Relaxed crystal structures

Ba3GeO4 (Pmn21), relaxed in HSE06:
{"group": "Pmn2_1", "cell": {"a": 11.301, "b": 5.382, "c": 5.395}, "sites": [["Ba", "2a", 0, 0.2509, 0], ["Ba", "4b", 0.2496, 0.251, 0.5009], ["Ge", "2a", 0, 0.7252, 0.5264], ["O", "2a", 0, 0.3943, 0.4926], ["O", "2a", 0, 0.7589, 0.8566], ["O", "4b", 0.2277, 0.2541, 0.0114]]}

Ba2GeTe4 (Ama2), relaxed in HSE06:
{"group": "Ama2", "cell": {"a": 11.533, "b": 11.751, "c": 8.259}, "sites": [["Ba", "4a", 0, 0, 0], ["Ba", "4b", 0.25, 0.1922, 0.4387], ["Ge", "4b", 0.25, 0.2764, 0.9621], ["Te", "4b", 0.25, 0.0805, 0.8155], ["Te", "4b", 0.25, 0.4264, 0.7299], ["Te", "8c", 0.0628, 0.2864, 0.1363]]}

Ba2GeTe4 (P21/m), relaxed in HSE06:
{"group": "P2_1/m", "cell": {"a": 7.753, "b": 7.694, "c": 9.573, "beta": 108.18}, "sites": [["Ba", "2e", 0.7579, 0.25, 0.5649], ["Ba", "2e", 0.7333, 0.25, 0.0578], ["Ge", "2e", 0.2801, 0.25, 0.1996], ["Te", "2e", 0.0968, 0.25, 0.3837], ["Te", "2e", 0.1083, 0.25, 0.9217], ["Te", "4f", 0.5012, 0.9922, 0.2597]]}
